Relaxed structures: P-6m2 WC(10-10) on Ia-3 In2O3(110)

9 cells of WC(10-10) on 1 of In2O3(110), with [0001] along [1-1-1]; the film is strained by +3.4% and −4.9% in the plane and +0.3% along its normal. The learned potential PET-MAD placed the film on the substrate, for up to three pairs of terminations. DFT then relaxed up to 6 Å on each side of the interface, with the rest of the substrate held and the rest of the film rigid, and the same atoms of each slab alone.

The interface (45 C, 48 In, 72 O and 45 W atoms), relaxed in r2SCAN+rVV10:
210
Lattice="8.7904 0 0 -2.9301 8.2877 0 0 0 46.08" pbc="T T F"
O 0.902 1.306 6.684
O 0.32 7.02 6.676
O 5.418 1.057 6.784
In 4.798 3.086 6.9
O 6.845 3.385 6.93
O 3.664 4.838 6.854
In 1.691 5.518 6.949
In 7.545 1.299 6.984
O 5 7.516 6.973
In -1.684 7.495 7.121
In 4.213 0.156 8.3
O 0.865 4.147 8.264
O 3.604 2.319 8.42
In 4.423 6.233 8.54
In 1.469 2.082 8.598
O 6.551 5.867 8.552
O 2.29 6.598 8.695
In -1.246 4.022 8.848
O 2.134 0.012 8.951
O -0.659 1.901 8.982
O 5.002 0.757 10.24
In 1.678 5.042 10.185
O 5.015 7.529 10.244
O 3.889 4.952 10.26
In 4.196 2.835 10.447
In -1.663 6.976 10.41
O 6.278 3.258 10.512
O 1.969 2.919 10.574
O -0.416 5.165 10.561
In 7.112 1.171 10.671
O 1.973 6.181 11.938
O -0.69 8.175 11.874
In 4.199 6.355 11.957
O -0.429 2.224 12.134
In 4.395 0 12.197
In -1.465 4.144 12.197
O 6.29 6.064 12.261
In 1.661 1.933 12.438
O 6.55 0.113 12.521
O 3.887 2.107 12.457
O 6.29 3.129 13.828
O 3.887 5.387 13.832
In -1.269 7.113 13.751
O -0.429 5.049 13.892
In 7.522 1.314 13.992
In 1.661 5.458 13.992
O 1.973 3.35 14.091
O 0.853 0.757 14.155
In 4.199 3.247 14.232
O 0.853 7.533 14.151
In 7.129 4.283 15.546
O -2.24 6.439 15.526
O 3.783 8.286 15.463
O 3.62 1.735 15.722
In 1.465 2.072 15.786
O -0.69 2.408 15.85
In 4.395 6.216 15.786
O 2.24 5.992 16.046
In 1.661 8.149 16.027
O 5.007 4.146 16.109
In 7.522 0.897 17.34
O 2.077 3.387 17.417
O -0.853 4.899 17.421
O 0.957 0.794 17.481
In 4.199 2.83 17.58
In -1.662 6.974 17.58
O 5.431 1.015 17.744
O 4.903 7.044 17.74
O 0.429 7.383 17.68
In 1.269 5.319 17.821
O 7.833 2.037 19.115
In 1.269 2.211 19.134
O 5.17 4.031 19.052
O 2.501 6.368 19.311
In 4.395 0 19.375
O 3.36 1.92 19.439
In -1.465 4.144 19.375
In 4.592 6.077 19.615
O -1.973 6.25 19.634
O 0.69 4.257 19.698
In 4.592 2.969 20.928
O 0.957 1.243 21.009
O 0.429 7.272 21.006
O 5.431 0.905 21.069
In 7.522 1.314 21.169
In 1.661 5.458 21.169
O 6.713 3.389 21.329
O 3.783 4.901 21.333
O 4.903 7.494 21.269
In -1.661 7.391 21.41
In 4.187 0.15 22.724
O 3.623 2.277 22.707
O 0.82 4.145 22.663
O 6.533 5.898 22.946
In 1.45 2.051 22.953
In 4.394 6.223 22.969
O 2.254 6.589 22.994
O 8.071 1.793 23.232
In -1.304 3.992 23.198
O -0.867 8.274 23.243
In 1.626 5.045 24.472
O 3.893 4.935 24.614
O 4.936 0.818 24.746
In 4.173 2.872 24.742
O 6.242 3.232 24.816
In -1.655 6.994 24.774
O 4.995 7.421 24.829
O 2.009 2.906 24.885
In 7.072 1.094 24.997
O -0.509 5.149 24.972
O 2.201 0.075 25.989
O 2.017 6.332 25.996
O -0.499 2.11 26.297
In 4.075 6.177 26.392
In 7.329 3.966 26.493
In 1.254 8.13 26.526
In 1.492 1.922 26.674
O 3.744 3.191 27.116
O 6.446 5.919 27.097
O 6.466 0.218 27.16
C 6.72 0.476 28.511
C 3.828 3.256 28.492
C -2.081 6.032 28.502
C 3.858 0.516 28.625
C 0.95 3.269 28.643
C 6.744 3.295 28.564
C 3.851 6.027 28.586
C 0.892 0.498 28.657
C 0.866 6.031 28.693
W -0.563 1.894 29.292
W 5.298 1.895 29.316
W -0.537 4.651 29.336
W 2.353 4.66 29.329
W 5.289 4.654 29.336
W -0.568 7.413 29.335
W 5.304 7.431 29.344
W 2.355 1.882 29.377
W 2.346 7.401 29.368
C 0.897 1.886 31.015
C 3.833 1.892 31.002
C 6.77 1.886 30.971
C 3.832 4.646 30.99
C 0.901 4.651 31.014
C 6.762 4.655 30.993
C -2.032 7.408 30.996
C 0.904 7.412 31.02
C 3.823 7.413 31.005
W 8.223 0.509 31.846
W -0.568 3.268 31.849
W 5.297 3.268 31.842
W 5.294 6.03 31.849
W 2.365 0.505 31.863
W 5.297 0.51 31.852
W 2.365 3.269 31.856
W -0.565 6.032 31.855
W 2.367 6.028 31.861
C 0.9 0.508 33.527
C 3.83 0.508 33.527
C 6.76 0.508 33.527
C 0.9 3.27 33.527
C 3.83 3.27 33.527
C 6.76 3.27 33.527
C -2.03 6.033 33.527
C 0.9 6.033 33.527
C 3.83 6.033 33.527
W -0.564 1.886 34.38
W 2.366 1.886 34.38
W 5.296 1.886 34.38
W -0.564 4.649 34.38
W 2.366 4.649 34.38
W 5.296 4.649 34.38
W -0.564 7.412 34.38
W 2.366 7.412 34.38
W 5.296 7.412 34.38
C 0.9 1.884 36.048
C 3.83 1.884 36.048
C 6.761 1.884 36.048
C 0.9 4.647 36.048
C 3.83 4.647 36.048
C 6.761 4.647 36.048
C -2.03 7.409 36.048
C 0.9 7.409 36.048
C 3.83 7.409 36.048
W 2.366 0.504 36.912
W 5.297 0.504 36.912
W 8.227 0.504 36.912
W -0.564 3.266 36.912
W 2.366 3.266 36.912
W 5.297 3.266 36.912
W -0.564 6.029 36.912
W 2.366 6.029 36.912
W 5.297 6.029 36.912
C 0.9 0.5 38.611
C 3.831 0.5 38.611
C 6.761 0.5 38.611
C 0.9 3.263 38.611
C 3.831 3.263 38.611
C 6.761 3.263 38.611
C -2.03 6.026 38.611
C 0.9 6.026 38.611
C 3.831 6.026 38.611
W -0.564 1.883 39.366
W 2.366 1.883 39.366
W 5.296 1.883 39.366
W -0.564 4.645 39.366
W 2.366 4.645 39.366
W 5.296 4.645 39.366
W -0.564 7.408 39.366
W 2.366 7.408 39.366
W 5.296 7.408 39.366

The strained slab of P-6m2 WC(10-10) alone (45 C and 45 W atoms), relaxed in r2SCAN+rVV10:
90
Lattice="8.7904 0 0 -2.9301 8.2877 0 0 0 24" pbc="T T F"
C 0.859 0.509 6.646
C 3.789 0.509 6.646
C 6.719 0.509 6.646
C 0.859 3.272 6.646
C 3.789 3.272 6.646
C 6.719 3.272 6.646
C -2.071 6.034 6.646
C 0.859 6.034 6.646
C 3.789 6.034 6.646
W -0.606 1.891 7.268
W 2.324 1.891 7.268
W 5.254 1.891 7.268
W -0.606 4.653 7.268
W 2.324 4.653 7.268
W 5.254 4.653 7.268
W -0.606 7.416 7.268
W 2.324 7.416 7.268
W 5.254 7.416 7.268
C 0.858 1.891 8.988
C 3.788 1.891 8.988
C 6.718 1.891 8.988
C 0.858 4.653 8.988
C 3.788 4.653 8.988
C 6.718 4.653 8.988
C -2.072 7.416 8.988
C 0.858 7.416 8.988
C 3.788 7.416 8.988
W 2.324 0.509 9.822
W 5.254 0.509 9.822
W 8.184 0.509 9.822
W -0.607 3.272 9.822
W 2.324 3.272 9.822
W 5.254 3.272 9.822
W -0.607 6.035 9.822
W 2.324 6.035 9.822
W 5.254 6.035 9.822
C 0.858 0.51 11.507
C 3.788 0.51 11.507
C 6.718 0.51 11.507
C 0.858 3.273 11.507
C 3.788 3.273 11.507
C 6.718 3.273 11.507
C -2.072 6.035 11.507
C 0.858 6.035 11.507
C 3.788 6.035 11.507
W -0.606 1.889 12.36
W 2.324 1.889 12.36
W 5.254 1.889 12.36
W -0.606 4.652 12.36
W 2.324 4.652 12.36
W 5.254 4.652 12.36
W -0.606 7.414 12.36
W 2.324 7.414 12.36
W 5.254 7.414 12.36
C 0.858 1.887 14.028
C 3.789 1.887 14.028
C 6.719 1.887 14.028
C 0.859 4.649 14.028
C 3.789 4.649 14.028
C 6.719 4.649 14.028
C -2.072 7.412 14.028
C 0.858 7.412 14.028
C 3.789 7.412 14.028
W 2.325 0.506 14.892
W 5.255 0.506 14.892
W 8.185 0.506 14.892
W -0.606 3.269 14.892
W 2.325 3.269 14.892
W 5.255 3.269 14.892
W -0.606 6.031 14.892
W 2.325 6.031 14.892
W 5.255 6.031 14.892
C 0.859 0.503 16.591
C 3.789 0.503 16.591
C 6.719 0.503 16.591
C 0.859 3.266 16.591
C 3.789 3.266 16.591
C 6.719 3.266 16.591
C -2.072 6.028 16.591
C 0.859 6.028 16.591
C 3.789 6.028 16.591
W -0.606 1.885 17.346
W 2.324 1.885 17.346
W 5.255 1.885 17.346
W -0.606 4.648 17.346
W 2.324 4.648 17.346
W 5.255 4.648 17.346
W -0.606 7.41 17.346
W 2.324 7.41 17.346
W 5.255 7.41 17.346

The interface (45 C, 48 In, 72 O and 45 W atoms), relaxed in r2SCAN+rVV10:
210
Lattice="8.7904 0 0 -2.9301 8.2877 0 0 0 46.08" pbc="T T F"
O 5.238 4.043 6.606
O 7.971 2.082 6.664
O 3.271 1.745 6.836
O 2.665 6.654 6.835
In 1.256 2.319 6.904
In -1.455 4.167 7.026
In 1.458 8.286 7.018
O 0.714 4.318 7.118
O -2.014 6.248 7.138
In 4.649 6.015 7.195
In 4.574 2.972 8.347
O 0.418 7.234 8.532
O 5.415 0.959 8.591
O 0.979 1.196 8.627
In 1.666 5.467 8.607
In 7.533 1.316 8.681
O 3.728 4.884 8.836
O 4.901 7.501 8.83
O 6.699 3.355 8.912
In -1.678 7.342 8.928
O 0.862 4.142 10.127
O 3.621 2.295 10.187
In 4.191 0.141 10.264
O 6.532 5.861 10.431
In 1.471 2.06 10.525
In 4.378 6.213 10.491
O 2.234 6.554 10.526
In -1.255 3.996 10.74
O 8.112 1.843 10.759
O -0.832 8.263 10.812
In 1.661 5.041 12.032
O 5.007 0.755 12.113
O 5.007 7.531 12.109
O 3.887 4.938 12.173
In 4.199 2.83 12.273
In -1.662 6.974 12.273
O 1.973 2.9 12.432
O 6.29 3.239 12.373
O -0.429 5.159 12.436
In 7.129 1.175 12.513
O -0.69 8.175 13.744
O 1.973 6.181 13.807
In 4.199 6.355 13.826
O -0.429 2.224 14.003
In 4.395 0 14.067
In -1.465 4.144 14.067
O 6.29 6.064 14.131
In 1.661 1.933 14.308
O 3.887 2.107 14.327
O 6.55 0.113 14.39
In -1.269 7.113 15.621
O 6.29 3.129 15.698
O 3.887 5.387 15.702
O -0.429 5.049 15.762
In 7.522 1.314 15.861
In 1.661 5.458 15.861
O 0.853 0.757 16.025
O 1.973 3.35 15.961
O 0.853 7.533 16.021
In 4.199 3.247 16.102
O 3.783 8.286 17.332
In 7.129 4.283 17.415
O -2.24 6.439 17.396
O 3.62 1.735 17.592
In 1.465 2.072 17.656
O -0.69 2.408 17.72
In 4.395 6.216 17.656
O 2.24 5.992 17.915
In 1.661 8.149 17.896
O 5.007 4.146 17.979
In 7.522 0.897 19.209
O 2.077 3.387 19.287
O -0.853 4.899 19.29
O 0.957 0.794 19.35
In 4.199 2.83 19.45
In -1.662 6.974 19.45
O 0.429 7.383 19.55
O 5.431 1.015 19.614
O 4.903 7.044 19.61
In 1.269 5.319 19.691
O 5.17 4.031 20.921
O 7.833 2.037 20.985
In 1.269 2.211 21.004
In 4.395 0 21.244
In -1.465 4.144 21.244
O 2.501 6.368 21.181
O 3.36 1.92 21.308
In 4.592 6.077 21.485
O -1.973 6.25 21.504
O 0.69 4.257 21.568
In 4.6 2.984 22.779
O 5.449 0.935 22.872
O 0.96 1.253 22.873
O 0.442 7.256 22.864
In 7.525 1.325 23.033
O 3.774 4.912 23.15
In 1.666 5.442 23.069
O 4.931 7.497 23.112
O 6.721 3.413 23.235
In -1.645 7.403 23.256
In 4.243 0.147 24.516
O 3.549 2.293 24.501
In 1.493 2.091 24.806
O 0.89 4.202 24.775
O -2.079 5.909 24.788
In 4.448 6.196 24.802
O 2.245 6.57 24.893
O -0.605 1.958 25.038
O 2.15 0.06 25.126
In -1.27 4.029 25.168
O 5.324 0.929 26.068
O 3.852 4.699 26.113
O 5.141 7.633 26.137
In 4.407 2.762 26.488
In 1.857 5.166 26.46
In -1.681 7.172 26.564
In 7.251 1.149 26.717
O 6.433 3.372 26.874
O 2.092 2.406 27.18
O -0.554 5.319 27.179
C -0.891 5.036 28.52
C 1.983 2.252 28.554
C -1.015 7.755 28.642
C 7.892 2.18 28.7
C 1.941 5.001 28.66
C 4.812 2.237 28.75
C 4.884 5.035 28.788
C 1.967 7.769 28.794
C 4.871 7.765 28.886
W 6.363 3.613 29.21
W 0.493 0.841 29.44
W 3.435 0.84 29.411
W 0.498 3.612 29.382
W 3.451 3.627 29.439
W 0.517 6.399 29.428
W 3.428 6.385 29.434
W 6.343 0.851 29.483
W 6.328 6.369 29.458
C -0.986 3.631 31.029
C 1.949 0.86 31.085
C 4.882 0.864 31.123
C 7.804 0.863 31.138
C 1.955 3.619 31.084
C 4.874 3.625 31.1
C -0.971 6.38 31.094
C 1.938 6.383 31.112
C 4.886 6.381 31.139
W 0.486 2.247 31.938
W 6.349 2.256 31.943
W 0.486 4.997 31.937
W 6.351 4.994 31.937
W 3.417 2.247 31.951
W 3.417 5.003 31.959
W -2.437 7.765 31.963
W 0.485 7.767 31.953
W 3.415 7.766 31.97
C 1.951 2.242 33.631
C 4.881 2.242 33.631
C 7.811 2.242 33.631
C -0.979 5.005 33.631
C 1.951 5.005 33.631
C 4.881 5.005 33.631
C -0.979 7.767 33.631
C 1.951 7.767 33.631
C 4.881 7.767 33.631
W 0.487 0.858 34.484
W 3.417 0.858 34.484
W 6.347 0.858 34.484
W 0.487 3.621 34.484
W 3.417 3.621 34.484
W 6.347 3.621 34.484
W 0.487 6.383 34.484
W 3.417 6.383 34.484
W 6.347 6.383 34.484
C 1.951 0.856 36.152
C 4.882 0.856 36.152
C 7.812 0.856 36.152
C -0.979 3.619 36.152
C 1.951 3.619 36.152
C 4.882 3.619 36.152
C -0.979 6.381 36.152
C 1.952 6.381 36.152
C 4.882 6.381 36.152
W 0.487 2.238 37.016
W 3.418 2.238 37.016
W 6.348 2.238 37.016
W 0.487 5.001 37.016
W 3.418 5.001 37.016
W 6.348 5.001 37.016
W -2.443 7.763 37.016
W 0.487 7.763 37.016
W 3.418 7.763 37.016
C 1.952 2.235 38.715
C 4.882 2.235 38.715
C 7.812 2.235 38.715
C -0.979 4.998 38.715
C 1.952 4.998 38.715
C 4.882 4.998 38.715
C -0.979 7.76 38.715
C 1.952 7.76 38.715
C 4.882 7.76 38.715
W 0.487 0.855 39.47
W 3.417 0.855 39.47
W 6.348 0.855 39.47
W 0.487 3.617 39.47
W 3.417 3.617 39.47
W 6.348 3.617 39.47
W 0.487 6.38 39.47
W 3.417 6.38 39.47
W 6.348 6.38 39.47
